Relaxed structures: P42/nmc HfO2(100) on P2/c ScNbO4(110)

2 cells of HfO2(100) on 1 of ScNbO4(110), with [001] along [001]; the film is strained by +4.5% and −1.3% in the plane and −2.0% along its normal. The learned potential PET-MAD placed the film on the substrate, for up to three pairs of terminations. DFT then relaxed up to 6 Å on each side of the interface, with the rest of the substrate held and the rest of the film rigid, and the same atoms of each slab alone.

The interface (22 Hf, 10 Nb, 84 O and 10 Sc atoms), relaxed in r2SCAN+rVV10:
126
Lattice="5.0889 0 0 -0.0962 7.4417 0 0 0 50.4" pbc="T T F"
O 3.832 0.839 6.844
O 4.315 4.289 6.9
Sc 4.082 6.288 7.481
Nb 3.822 2.581 7.576
O 2.097 2.981 7.969
O 0.758 6.882 8.078
O 4.709 2.303 9.217
O 3.103 5.982 9.211
Sc 1.402 3.164 9.843
Nb 1.427 6.907 9.792
O 2.261 1.176 10.043
O 0.499 4.988 10.078
O 3.152 3.673 10.917
O 4.894 7.287 10.868
Sc 3.98 1.618 11.136
Nb 3.972 5.343 11.145
O 2.365 6.351 11.651
O 0.609 2.643 11.771
O 4.734 5.283 12.857
O 3.023 1.581 12.952
Nb 1.417 2.604 13.466
Sc 1.369 6.321 13.47
O 0.478 0.673 13.723
O 2.19 4.303 13.689
O 4.899 2.946 14.559
O 3.091 6.758 14.593
Nb 3.961 1.015 14.816
Sc 3.913 4.74 14.813
O 2.355 2.038 15.331
O 0.547 5.778 15.425
O 4.734 0.959 16.529
O 2.926 4.699 16.623
Sc 1.369 1.997 17.141
Nb 1.32 5.722 17.138
O 0.382 3.791 17.395
O 2.094 7.421 17.361
O 4.803 6.064 18.231
O 3.091 2.433 18.265
Sc 3.913 0.416 18.484
Nb 3.865 4.132 18.488
O 2.259 5.156 19.002
O 0.547 1.454 19.097
O 4.649 4.072 20.197
O 2.916 0.372 20.288
Nb 1.332 1.419 20.811
Sc 1.263 5.15 20.793
O 2.105 3.119 21.021
O 0.264 6.929 21.077
O 2.967 5.548 21.946
O 4.838 1.739 21.968
Sc 3.845 3.536 22.141
Nb 3.747 7.245 22.182
O 2.277 0.889 22.649
O 0.442 4.658 22.715
O 4.432 7.141 23.929
O 2.894 3.486 23.959
Sc 1.147 0.875 24.417
Nb 1.337 4.593 24.369
O 1.972 6.378 24.591
O 0.382 2.774 24.664
O -0.025 4.974 25.76
O 2.608 1.197 25.86
Hf 3.816 2.869 25.864
Hf 3.591 6.608 26.027
O 5.067 0.748 26.206
O 2.562 4.526 26.216
O 4.755 3.018 27.642
O 2.13 6.674 27.621
Hf 1.239 1.051 27.785
Hf 1.085 4.728 27.771
O 4.632 6.258 27.831
O 2.139 2.817 27.983
O 0.092 0.979 29.45
Hf 3.662 2.921 29.481
O 2.591 4.774 29.465
Hf 3.596 6.604 29.534
O 2.689 0.951 29.566
O 0.056 4.566 29.572
Hf 1.18 0.941 31.264
O 2.137 2.824 31.267
O 4.709 2.828 31.264
Hf 1.132 4.661 31.264
O 2.089 6.544 31.267
O 4.661 6.549 31.264
O 0.122 0.945 33.011
O 2.694 0.964 33.013
Hf 3.652 2.85 33.011
O 0.073 4.666 33.011
O 2.646 4.685 33.013
Hf 3.603 6.57 33.011
Hf 1.18 0.941 34.758
O 2.137 2.824 34.76
O 4.709 2.828 34.757
Hf 1.132 4.661 34.758
O 2.089 6.544 34.76
O 4.661 6.549 34.757
O 0.122 0.945 36.505
O 2.694 0.964 36.506
Hf 3.652 2.85 36.505
O 0.073 4.666 36.505
O 2.646 4.685 36.506
Hf 3.603 6.57 36.505
Hf 1.18 0.941 38.252
O 2.137 2.824 38.254
O 4.709 2.828 38.251
Hf 1.132 4.661 38.252
O 2.089 6.544 38.254
O 4.661 6.549 38.251
O 2.735 1.069 39.941
Hf 3.613 2.993 39.931
O 2.687 4.79 39.941
Hf 3.565 6.714 39.931
O 0.216 0.752 40.055
O 0.168 4.473 40.055
O 4.562 2.561 41.718
O 4.513 6.282 41.718
O 2.044 2.984 41.778
O 1.996 6.705 41.778
Hf 1.053 1.096 41.941
Hf 1.005 4.817 41.941
Hf 3.478 3.056 43.292
Hf 3.43 6.776 43.292
O 2.6 1.165 43.529
O 2.552 4.886 43.529
O 0.004 0.584 43.56
O -0.044 4.305 43.56

The strained slab of P42/nmc HfO2(100) alone (22 Hf and 44 O atoms), relaxed in r2SCAN+rVV10:
66
Lattice="5.0889 0 0 -0.0962 7.4417 0 0 0 30.72" pbc="T T F"
O 4.713 1.001 6.546
O 2.282 1.042 6.562
O -0.048 4.169 6.662
O 2.571 4.847 6.674
Hf 3.278 6.774 6.844
Hf 3.521 2.844 6.896
Hf 0.895 1.032 8.146
Hf 1.028 4.743 8.224
O 4.609 6.481 8.27
O 2.031 2.875 8.389
O 2.022 6.698 8.412
O 4.554 2.556 8.546
O 0.283 0.692 10.099
O 0.063 4.615 10.092
O 2.604 4.778 10.157
Hf 3.612 6.675 10.199
O 2.826 1.038 10.33
Hf 3.555 2.988 10.255
Hf 1.176 0.945 11.902
O 2.133 2.828 11.904
O 4.705 2.833 11.901
Hf 1.128 4.666 11.902
O 2.085 6.549 11.904
O 4.657 6.554 11.901
O 0.118 0.95 13.649
Hf 3.648 2.854 13.649
O 0.07 4.67 13.649
Hf 3.6 6.575 13.649
O 2.69 0.969 13.65
O 2.642 4.69 13.65
Hf 1.176 0.945 15.395
O 2.133 2.828 15.398
O 4.705 2.833 15.395
Hf 1.128 4.666 15.395
O 2.085 6.549 15.398
O 4.657 6.554 15.395
O 0.118 0.95 17.142
O 2.69 0.969 17.144
Hf 3.648 2.854 17.142
O 0.07 4.67 17.142
O 2.642 4.69 17.144
Hf 3.6 6.575 17.142
Hf 1.176 0.945 18.889
O 2.133 2.828 18.891
O 4.705 2.833 18.889
Hf 1.128 4.666 18.889
O 2.085 6.549 18.891
O 4.657 6.554 18.889
O 2.732 1.074 20.578
Hf 3.61 2.998 20.569
O 2.683 4.795 20.578
Hf 3.561 6.719 20.569
O 0.212 0.757 20.693
O 0.164 4.478 20.693
O 4.558 2.565 22.356
O 2.041 2.989 22.415
O 4.51 6.286 22.356
O 1.992 6.71 22.415
Hf 1.049 1.101 22.579
Hf 1.001 4.821 22.579
Hf 3.475 3.06 23.929
Hf 3.427 6.781 23.929
O 0 0.589 24.198
O 2.596 1.17 24.166
O -0.048 4.31 24.198
O 2.548 4.891 24.166
